Relaxed crystal structures

WCd3Zn4Sn8Sb16 (I-4), relaxed in r2SCAN+rVV10:
{"group": "I-4", "cell": {"a": 9.012, "c": 25.572}, "sites": [["W", "2a", 0, 0, 0], ["Cd", "2b", 0, 0, 0.5], ["Cd", "2c", 0, 0.5, 0.25], ["Cd", "2d", 0, 0.5, 0.75], ["Zn", "8g", 0.2468, 0.2515, 0.1252], ["Sn", "4e", 0, 0, 0.2529], ["Sn", "4f", 0, 0.5, 0.0016], ["Sn", "8g", 0.2442, 0.2452, 0.8757], ["Sb", "8g", 0.0104, 0.7524, 0.4341], ["Sb", "8g", 0.0123, 0.2558, 0.6835], ["Sb", "8g", 0.0143, 0.2499, 0.1868], ["Sb", "8g", 0.0194, 0.7672, 0.9396]]}

NiCd4Zn3Sn8Sb16 (I-4), relaxed in r2SCAN+rVV10:
{"group": "I-4", "cell": {"a": 9.01, "c": 25.445}, "sites": [["Ni", "2a", 0, 0, 0], ["Cd", "8g", 0.2485, 0.2495, 0.1241], ["Zn", "2b", 0, 0, 0.5], ["Zn", "2c", 0, 0.5, 0.25], ["Zn", "2d", 0, 0.5, 0.75], ["Sn", "4e", 0, 0, 0.2516], ["Sn", "4f", 0, 0.5, 0.0015], ["Sn", "8g", 0.2435, 0.7532, 0.1233], ["Sb", "8g", 0.0002, 0.2387, 0.5601], ["Sb", "8g", 0.0004, 0.7345, 0.3117], ["Sb", "8g", 0.0022, 0.7383, 0.8102], ["Sb", "8g", 0.006, 0.2222, 0.0557]]}

RuCd3Zn4Sn8Sb16 (I-4), relaxed in r2SCAN+rVV10:
{"group": "I-4", "cell": {"a": 9.03, "c": 25.267}, "sites": [["Ru", "2a", 0, 0, 0], ["Cd", "2b", 0, 0, 0.5], ["Cd", "2c", 0, 0.5, 0.25], ["Cd", "2d", 0, 0.5, 0.75], ["Zn", "8g", 0.2459, 0.2507, 0.1244], ["Sn", "4e", 0, 0, 0.2539], ["Sn", "4f", 0, 0.5, 0.5], ["Sn", "8g", 0.2409, 0.2443, 0.8777], ["Sb", "8g", 0.01, 0.7505, 0.4347], ["Sb", "8g", 0.0112, 0.2574, 0.6823], ["Sb", "8g", 0.0125, 0.2487, 0.1864], ["Sb", "8g", 0.0218, 0.7733, 0.9426]]}

CrCd4Zn3Sn8Sb16 (I-4), relaxed in r2SCAN+rVV10:
{"group": "I-4", "cell": {"a": 9.055, "c": 25.641}, "sites": [["Cr", "2a", 0, 0, 0], ["Cd", "8g", 0.2478, 0.2486, 0.3747], ["Zn", "2b", 0, 0, 0.5], ["Zn", "2c", 0, 0.5, 0.25], ["Zn", "2d", 0, 0.5, 0.75], ["Sn", "4e", 0, 0, 0.2489], ["Sn", "4f", 0, 0.5, 0.5007], ["Sn", "8g", 0.2485, 0.2494, 0.6255], ["Sb", "8g", 0.001, 0.2376, 0.4401], ["Sb", "8g", 0.0021, 0.2386, 0.9386], ["Sb", "8g", 0.0016, 0.7363, 0.1893], ["Sb", "8g", 0.0021, 0.7386, 0.6906]]}

FeCd3Zn4Sn8Sb16 (I-4), relaxed in r2SCAN+rVV10:
{"group": "I-4", "cell": {"a": 9.013, "c": 25.398}, "sites": [["Fe", "2a", 0, 0, 0], ["Cd", "2b", 0, 0, 0.5], ["Cd", "2c", 0, 0.5, 0.25], ["Cd", "2d", 0, 0.5, 0.75], ["Zn", "8g", 0.2458, 0.2478, 0.1234], ["Sn", "4e", 0, 0, 0.2528], ["Sn", "4f", 0, 0.5, 0.0004], ["Sn", "8g", 0.2455, 0.2466, 0.876], ["Sb", "8g", 0.0123, 0.2492, 0.565], ["Sb", "8g", 0.0122, 0.7444, 0.3169], ["Sb", "8g", 0.0127, 0.2351, 0.0602], ["Sb", "8g", 0.0147, 0.7504, 0.8138]]}

VCd3Zn4Sn8Sb16 (P1), relaxed in r2SCAN+rVV10:
{"group": "P1", "cell": {"a": 9.016, "b": 14.268, "c": 9.019, "alpha": 107.85, "beta": 90.48, "gamma": 108.66}, "sites": [["V", "1a", 0.9838, 0.9981, 0.9811], ["Cd", "1a", 0.7489, 0.5, 0.25], ["Cd", "1a", 0.4982, -0.0002, 0.4979], ["Cd", "1a", 0.2491, 0.5005, 0.7485], ["Zn", "1a", 0.6318, 0.7547, 0.1254], ["Zn", "1a", 0.3684, 0.247, 0.3699], ["Zn", "1a", 0.1312, 0.7455, 0.6191], ["Zn", "1a", 0.8753, 0.2478, 0.8816], ["Sn", "1a", 0, 0.0007, 0.497], ["Sn", "1a", 0.122, 0.7523, 0.1206], ["Sn", "1a", 0.7441, 0.4969, 0.751], ["Sn", "1a", 0.8752, 0.2543, 0.3844], ["Sn", "1a", 0.4941, 0.0005, 0.0007], ["Sn", "1a", 0.631, 0.7506, 0.6279], ["Sn", "1a", 0.253, 0.5027, 0.2464], ["Sn", "1a", 0.37, 0.2471, 0.8777], ["Sb", "1a", 0.959, 0.8687, 0.6841], ["Sb", "1a", 0.0623, 0.6272, 0.8001], ["Sb", "1a", 0.9285, 0.8808, 0.1731], ["Sb", "1a", 0.5629, 0.6295, 0.8311], ["Sb", "1a", 0.6958, 0.3669, 0.94], ["Sb", "1a", 0.8164, 0.1295, 0.0648], ["Sb", "1a", 0.667, 0.37, 0.4337], ["Sb", "1a", 0.2894, 0.1203, 0.0751], ["Sb", "1a", 0.4472, 0.8699, 0.1862], ["Sb", "1a", 0.572, 0.6333, 0.3032], ["Sb", "1a", 0.4273, 0.8704, 0.6842], ["Sb", "1a", 0.0632, 0.6296, 0.3223], ["Sb", "1a", 0.2006, 0.3731, 0.436], ["Sb", "1a", 0.3167, 0.1306, 0.5538], ["Sb", "1a", 0.1725, 0.3706, 0.9323], ["Sb", "1a", 0.8131, 0.1297, 0.5826]]}

CoCd3Zn4Sn8Sb16 (I-4), relaxed in r2SCAN+rVV10:
{"group": "I-4", "cell": {"a": 8.979, "c": 25.442}, "sites": [["Co", "2a", 0, 0, 0], ["Cd", "2b", 0, 0, 0.5], ["Cd", "2c", 0, 0.5, 0.25], ["Cd", "2d", 0, 0.5, 0.75], ["Zn", "8g", 0.2438, 0.2468, 0.123], ["Sn", "4e", 0, 0, 0.2534], ["Sn", "4f", 0, 0.5, 0.5002], ["Sn", "8g", 0.2451, 0.2452, 0.8762], ["Sb", "8g", 0.0124, 0.249, 0.5654], ["Sb", "8g", 0.0125, 0.2307, 0.0588], ["Sb", "8g", 0.0127, 0.7434, 0.3174], ["Sb", "8g", 0.015, 0.7508, 0.8137]]}

CoCd4Zn3Sn8Sb16 (I-4), relaxed in r2SCAN+rVV10:
{"group": "I-4", "cell": {"a": 9.027, "c": 25.507}, "sites": [["Co", "2a", 0, 0, 0], ["Cd", "8g", 0.2479, 0.2488, 0.1242], ["Zn", "2b", 0, 0, 0.5], ["Zn", "2c", 0, 0.5, 0.25], ["Zn", "2d", 0, 0.5, 0.75], ["Sn", "4e", 0, 0, 0.2511], ["Sn", "4f", 0, 0.5, 0.0002], ["Sn", "8g", 0.2478, 0.7516, 0.1246], ["Sb", "8g", 0.0011, 0.2376, 0.5604], ["Sb", "8g", 0.0018, 0.7358, 0.3111], ["Sb", "8g", 0.0023, 0.738, 0.81], ["Sb", "8g", 0.0014, 0.2304, 0.0581]]}

CuCd4Zn3Sn8Sb16 (I-4), relaxed in r2SCAN+rVV10:
{"group": "I-4", "cell": {"a": 9.009, "c": 25.546}, "sites": [["Cu", "2a", 0, 0, 0], ["Cd", "8g", 0.2476, 0.2504, 0.1239], ["Zn", "2b", 0, 0, 0.5], ["Zn", "2c", 0, 0.5, 0.25], ["Zn", "2d", 0, 0.5, 0.75], ["Sn", "4e", 0, 0, 0.2502], ["Sn", "4f", 0, 0.5, 0.0016], ["Sn", "8g", 0.2462, 0.7506, 0.1242], ["Sb", "8g", 0.001, 0.2384, 0.5601], ["Sb", "8g", 0.0019, 0.7364, 0.3107], ["Sb", "8g", 0.0023, 0.737, 0.8106], ["Sb", "8g", 0.0028, 0.2278, 0.0578]]}
